Relaxed structures from a DFT study of CH2 adsorbed on Ir(111) precovered with 13.6 F per nm²

They can include metastable forms and reference structures, such as a clean host or a free molecule. Learned potentials proposed many of the starting structures, and made any amorphous part.

A slab (CF14H2Ir96), relaxed in rev-vdW-DF2 with the first 64 atoms held:
113
Lattice="10.9144 0 0 -5.4572 9.4522 0 0 0 27.5" pbc="T T F"
Ir 1.364 0.788 6
Ir 4.093 0.788 6
Ir 6.822 0.788 6
Ir 9.55 0.788 6
Ir 0 3.151 6
Ir 2.729 3.151 6
Ir 5.457 3.151 6
Ir 8.186 3.151 6
Ir -1.364 5.514 6
Ir 1.364 5.514 6
Ir 4.093 5.514 6
Ir 6.822 5.514 6
Ir -2.729 7.877 6
Ir 0 7.877 6
Ir 2.729 7.877 6
Ir 5.457 7.877 6
Ir 0 0 8.228
Ir 2.729 0 8.228
Ir 5.457 0 8.228
Ir 8.186 0 8.228
Ir -1.364 2.363 8.228
Ir 1.364 2.363 8.228
Ir 4.093 2.363 8.228
Ir 6.822 2.363 8.228
Ir -2.729 4.726 8.228
Ir 0 4.726 8.228
Ir 2.729 4.726 8.228
Ir 5.457 4.726 8.228
Ir -4.093 7.089 8.228
Ir -1.364 7.089 8.228
Ir 1.364 7.089 8.228
Ir 4.093 7.089 8.228
Ir 0 1.575 10.456
Ir 2.729 1.575 10.456
Ir 5.457 1.575 10.456
Ir 8.186 1.575 10.456
Ir -1.364 3.938 10.456
Ir 1.364 3.938 10.456
Ir 4.093 3.938 10.456
Ir 6.822 3.938 10.456
Ir -2.729 6.301 10.456
Ir 0 6.301 10.456
Ir 2.729 6.301 10.456
Ir 5.457 6.301 10.456
Ir -4.093 8.665 10.456
Ir -1.364 8.665 10.456
Ir 1.364 8.665 10.456
Ir 4.093 8.665 10.456
Ir 1.364 0.788 12.684
Ir 4.093 0.788 12.684
Ir 6.822 0.788 12.684
Ir 9.55 0.788 12.684
Ir 0 3.151 12.684
Ir 2.729 3.151 12.684
Ir 5.457 3.151 12.684
Ir 8.186 3.151 12.684
Ir -1.364 5.514 12.684
Ir 1.364 5.514 12.684
Ir 4.093 5.514 12.684
Ir 6.822 5.514 12.684
Ir -2.729 7.877 12.684
Ir 0 7.877 12.684
Ir 2.729 7.877 12.684
Ir 5.457 7.877 12.684
Ir 0 0.002 14.948
Ir 5.45 0.011 14.903
Ir 6.824 2.347 14.944
Ir -1.353 2.354 14.946
Ir 1.37 2.359 14.949
Ir 4.097 2.361 14.947
Ir 0.007 4.721 14.941
Ir 2.732 4.726 14.949
Ir 5.459 4.722 14.939
Ir 8.191 4.704 14.91
Ir -1.337 7.101 14.913
Ir 1.37 7.09 14.932
Ir 4.082 7.091 14.943
Ir 6.81 7.096 14.91
Ir -2.723 9.451 14.941
Ir 2.727 9.451 14.936
Ir -2.721 6.299 17.026
Ir 0.011 1.567 17.095
Ir 2.742 1.563 17.094
Ir 5.476 1.556 17.09
Ir 8.192 1.571 17.094
Ir 1.37 3.936 17.092
Ir 4.106 3.935 17.091
Ir 6.837 3.949 17.087
Ir -1.369 3.951 17.086
Ir -0.015 6.301 17.088
Ir 2.731 6.304 17.101
Ir 5.482 6.3 17.086
Ir -4.071 8.637 17.086
Ir -1.348 8.641 17.09
Ir 4.095 8.657 17.1
Ir 1.384 8.648 17.224
F 5.479 1.549 19.001
F 0.022 1.565 18.986
F 2.748 1.558 18.985
F 8.242 1.643 19
F 1.373 3.931 18.984
F 4.114 3.929 18.982
F -1.382 3.967 18.983
F 6.855 3.977 18.986
F -0.094 6.229 19.003
F 2.729 6.296 19.01
F 5.514 6.298 18.986
F -4.047 8.609 18.986
F -1.348 8.616 19.007
F 4.103 8.66 19.01
C 1.368 8.653 19.11
H 7.29 0.029 19.666
H 0.899 7.826 19.662

A slab (CF14H2Ir96), relaxed in rev-vdW-DF2 with the first 64 atoms held:
113
Lattice="10.9144 0 0 -5.4572 9.4522 0 0 0 27.5" pbc="T T F"
Ir 1.364 0.788 6
Ir 4.093 0.788 6
Ir 6.822 0.788 6
Ir 9.55 0.788 6
Ir 0 3.151 6
Ir 2.729 3.151 6
Ir 5.457 3.151 6
Ir 8.186 3.151 6
Ir -1.364 5.514 6
Ir 1.364 5.514 6
Ir 4.093 5.514 6
Ir 6.822 5.514 6
Ir -2.729 7.877 6
Ir 0 7.877 6
Ir 2.729 7.877 6
Ir 5.457 7.877 6
Ir 0 0 8.228
Ir 2.729 0 8.228
Ir 5.457 0 8.228
Ir 8.186 0 8.228
Ir -1.364 2.363 8.228
Ir 1.364 2.363 8.228
Ir 4.093 2.363 8.228
Ir 6.822 2.363 8.228
Ir -2.729 4.726 8.228
Ir 0 4.726 8.228
Ir 2.729 4.726 8.228
Ir 5.457 4.726 8.228
Ir -4.093 7.089 8.228
Ir -1.364 7.089 8.228
Ir 1.364 7.089 8.228
Ir 4.093 7.089 8.228
Ir 0 1.575 10.456
Ir 2.729 1.575 10.456
Ir 5.457 1.575 10.456
Ir 8.186 1.575 10.456
Ir -1.364 3.938 10.456
Ir 1.364 3.938 10.456
Ir 4.093 3.938 10.456
Ir 6.822 3.938 10.456
Ir -2.729 6.301 10.456
Ir 0 6.301 10.456
Ir 2.729 6.301 10.456
Ir 5.457 6.301 10.456
Ir -4.093 8.665 10.456
Ir -1.364 8.665 10.456
Ir 1.364 8.665 10.456
Ir 4.093 8.665 10.456
Ir 1.364 0.788 12.684
Ir 4.093 0.788 12.684
Ir 6.822 0.788 12.684
Ir 9.55 0.788 12.684
Ir 0 3.151 12.684
Ir 2.729 3.151 12.684
Ir 5.457 3.151 12.684
Ir 8.186 3.151 12.684
Ir -1.364 5.514 12.684
Ir 1.364 5.514 12.684
Ir 4.093 5.514 12.684
Ir 6.822 5.514 12.684
Ir -2.729 7.877 12.684
Ir 0 7.877 12.684
Ir 2.729 7.877 12.684
Ir 5.457 7.877 12.684
Ir 0.007 0 14.947
Ir 5.455 0.009 14.919
Ir 8.194 0.01 14.904
Ir -1.357 2.36 14.947
Ir 1.369 2.354 14.948
Ir 4.099 2.356 14.948
Ir 6.826 2.354 14.946
Ir -2.721 4.726 14.945
Ir 0.006 4.721 14.943
Ir 2.732 4.705 14.914
Ir 5.462 4.723 14.94
Ir -4.082 7.088 14.944
Ir -1.356 7.092 14.944
Ir 1.359 7.101 14.899
Ir 4.109 7.101 14.906
Ir -2.721 9.448 14.954
Ir 2.73 6.299 17.024
Ir 0.005 1.563 17.095
Ir 2.74 1.567 17.099
Ir 5.472 1.561 17.094
Ir 8.185 1.561 17.086
Ir -1.354 3.935 17.091
Ir 1.381 3.946 17.095
Ir 6.822 3.938 17.086
Ir 4.088 3.953 17.088
Ir -2.721 6.302 17.092
Ir 0.033 6.299 17.094
Ir 5.436 6.305 17.086
Ir 4.069 8.642 17.095
Ir -4.092 8.655 17.097
Ir -1.331 8.654 17.101
Ir 1.392 8.619 17.218
F 0.006 1.555 18.987
F 2.743 1.565 18.99
F 5.46 1.594 19
F 8.217 1.615 18.993
F -1.352 3.932 18.981
F 6.823 3.943 18.978
F 1.404 3.967 18.995
F 4.076 3.98 18.987
F 0.03 6.249 19.01
F -2.721 6.3 18.982
F 5.405 6.306 18.987
F 3.94 8.595 19.031
F -4.098 8.653 18.989
F -1.298 8.652 19.01
C 1.51 8.585 19.111
H 6.924 0.077 19.672
H 1.574 7.65 19.682

A slab (CF14H2Ir96), relaxed in rev-vdW-DF2 with the first 64 atoms held:
113
Lattice="10.9144 0 0 -5.4572 9.4522 0 0 0 27.5" pbc="T T F"
Ir 1.364 0.788 6
Ir 4.093 0.788 6
Ir 6.822 0.788 6
Ir 9.55 0.788 6
Ir 0 3.151 6
Ir 2.729 3.151 6
Ir 5.457 3.151 6
Ir 8.186 3.151 6
Ir -1.364 5.514 6
Ir 1.364 5.514 6
Ir 4.093 5.514 6
Ir 6.822 5.514 6
Ir -2.729 7.877 6
Ir 0 7.877 6
Ir 2.729 7.877 6
Ir 5.457 7.877 6
Ir 0 0 8.228
Ir 2.729 0 8.228
Ir 5.457 0 8.228
Ir 8.186 0 8.228
Ir -1.364 2.363 8.228
Ir 1.364 2.363 8.228
Ir 4.093 2.363 8.228
Ir 6.822 2.363 8.228
Ir -2.729 4.726 8.228
Ir 0 4.726 8.228
Ir 2.729 4.726 8.228
Ir 5.457 4.726 8.228
Ir -4.093 7.089 8.228
Ir -1.364 7.089 8.228
Ir 1.364 7.089 8.228
Ir 4.093 7.089 8.228
Ir 0 1.575 10.456
Ir 2.729 1.575 10.456
Ir 5.457 1.575 10.456
Ir 8.186 1.575 10.456
Ir -1.364 3.938 10.456
Ir 1.364 3.938 10.456
Ir 4.093 3.938 10.456
Ir 6.822 3.938 10.456
Ir -2.729 6.301 10.456
Ir 0 6.301 10.456
Ir 2.729 6.301 10.456
Ir 5.457 6.301 10.456
Ir -4.093 8.665 10.456
Ir -1.364 8.665 10.456
Ir 1.364 8.665 10.456
Ir 4.093 8.665 10.456
Ir 1.364 0.788 12.684
Ir 4.093 0.788 12.684
Ir 6.822 0.788 12.684
Ir 9.55 0.788 12.684
Ir 0 3.151 12.684
Ir 2.729 3.151 12.684
Ir 5.457 3.151 12.684
Ir 8.186 3.151 12.684
Ir -1.364 5.514 12.684
Ir 1.364 5.514 12.684
Ir 4.093 5.514 12.684
Ir 6.822 5.514 12.684
Ir -2.729 7.877 12.684
Ir 0 7.877 12.684
Ir 2.729 7.877 12.684
Ir 5.457 7.877 12.684
Ir 2.729 0 14.945
Ir 5.447 0.008 14.905
Ir 8.181 0.005 14.931
Ir 10.908 0.002 14.95
Ir 1.374 2.349 14.94
Ir 4.102 2.358 14.946
Ir 6.829 2.356 14.948
Ir -2.731 4.731 14.922
Ir 0.03 4.709 14.883
Ir 2.745 4.725 14.94
Ir 5.458 4.725 14.943
Ir -1.364 7.096 14.92
Ir 1.358 7.096 14.944
Ir 4.081 7.097 14.944
Ir 6.811 7.097 14.933
Ir -1.364 2.367 14.956
Ir -0.001 1.584 17.098
Ir 2.748 1.555 17.091
Ir 5.481 1.554 17.09
Ir 8.195 1.585 17.099
Ir 1.4 3.916 17.07
Ir 4.115 3.932 17.086
Ir 6.852 3.939 17.09
Ir -1.32 3.964 17.076
Ir -2.75 6.32 17.059
Ir 0.001 6.255 17.064
Ir 2.717 6.298 17.101
Ir 5.449 6.305 17.088
Ir -1.329 8.637 17.092
Ir -4.093 8.668 17.089
Ir 4.077 8.664 17.103
Ir 1.365 8.626 17.229
F -0.673 5.149 18.757
F 2.762 1.542 18.981
F 0.002 1.607 18.995
F 5.474 1.574 18.998
F 8.245 1.652 19.011
F 1.459 3.879 18.967
F 4.133 3.923 18.976
F 6.887 3.954 18.986
F 2.702 6.262 19.016
F 5.443 6.302 18.979
F -2.808 6.358 18.955
F -1.266 8.6 19.016
F -4.09 8.677 18.981
F 4.06 8.665 19.013
C 1.306 8.589 19.118
H 7.057 0.033 19.686
H 1.008 7.699 19.687

A slab (CF14H2Ir96), relaxed in rev-vdW-DF2 with the first 64 atoms held:
113
Lattice="10.9144 0 0 -5.4572 9.4522 0 0 0 27.5" pbc="T T F"
Ir 1.364 0.788 6
Ir 4.093 0.788 6
Ir 6.822 0.788 6
Ir 9.55 0.788 6
Ir 0 3.151 6
Ir 2.729 3.151 6
Ir 5.457 3.151 6
Ir 8.186 3.151 6
Ir -1.364 5.514 6
Ir 1.364 5.514 6
Ir 4.093 5.514 6
Ir 6.822 5.514 6
Ir -2.729 7.877 6
Ir 0 7.877 6
Ir 2.729 7.877 6
Ir 5.457 7.877 6
Ir 0 0 8.228
Ir 2.729 0 8.228
Ir 5.457 0 8.228
Ir 8.186 0 8.228
Ir -1.364 2.363 8.228
Ir 1.364 2.363 8.228
Ir 4.093 2.363 8.228
Ir 6.822 2.363 8.228
Ir -2.729 4.726 8.228
Ir 0 4.726 8.228
Ir 2.729 4.726 8.228
Ir 5.457 4.726 8.228
Ir -4.093 7.089 8.228
Ir -1.364 7.089 8.228
Ir 1.364 7.089 8.228
Ir 4.093 7.089 8.228
Ir 0 1.575 10.456
Ir 2.729 1.575 10.456
Ir 5.457 1.575 10.456
Ir 8.186 1.575 10.456
Ir -1.364 3.938 10.456
Ir 1.364 3.938 10.456
Ir 4.093 3.938 10.456
Ir 6.822 3.938 10.456
Ir -2.729 6.301 10.456
Ir 0 6.301 10.456
Ir 2.729 6.301 10.456
Ir 5.457 6.301 10.456
Ir -4.093 8.665 10.456
Ir -1.364 8.665 10.456
Ir 1.364 8.665 10.456
Ir 4.093 8.665 10.456
Ir 1.364 0.788 12.684
Ir 4.093 0.788 12.684
Ir 6.822 0.788 12.684
Ir 9.55 0.788 12.684
Ir 0 3.151 12.684
Ir 2.729 3.151 12.684
Ir 5.457 3.151 12.684
Ir 8.186 3.151 12.684
Ir -1.364 5.514 12.684
Ir 1.364 5.514 12.684
Ir 4.093 5.514 12.684
Ir 6.822 5.514 12.684
Ir -2.729 7.877 12.684
Ir 0 7.877 12.684
Ir 2.729 7.877 12.684
Ir 5.457 7.877 12.684
Ir -0.003 0.003 14.945
Ir 2.744 0.002 14.945
Ir -1.347 2.365 14.917
Ir 4.085 2.367 14.917
Ir 6.826 2.368 14.907
Ir -2.713 4.725 14.937
Ir 0.007 4.711 14.948
Ir 2.735 4.711 14.947
Ir 5.455 4.726 14.936
Ir -4.087 7.093 14.94
Ir -1.354 7.086 14.941
Ir 1.371 7.066 14.933
Ir 4.095 7.087 14.942
Ir 0.013 9.446 14.93
Ir 2.729 9.448 14.928
Ir 1.37 2.35 14.956
Ir -0.035 1.568 17.098
Ir 2.781 1.564 17.098
Ir -1.376 3.907 17.096
Ir 1.376 3.914 17.098
Ir 4.123 3.905 17.095
Ir 6.827 3.98 17.074
Ir -2.711 6.314 17.081
Ir 0.001 6.272 17.086
Ir 2.745 6.273 17.084
Ir 5.457 6.316 17.079
Ir 1.376 8.607 17.072
Ir -4.087 8.675 17.088
Ir -1.336 8.681 17.098
Ir 4.081 8.683 17.098
Ir 5.53 1.567 17.15
Ir 8.132 1.571 17.152
C 6.831 1.556 18.767
F -0.02 1.571 18.995
F 2.773 1.567 18.995
F -1.388 3.895 18.996
F 1.38 3.91 18.986
F 4.139 3.898 18.995
F 6.831 4.208 18.977
F -0.015 6.231 18.974
F 2.769 6.232 18.973
F -2.696 6.349 18.969
F 5.448 6.348 18.968
F 1.379 8.363 18.973
F -4.082 8.677 18.979
F -1.31 8.682 18.997
F 4.067 8.679 18.998
H 6.827 2.488 19.349
H 6.836 0.641 19.37
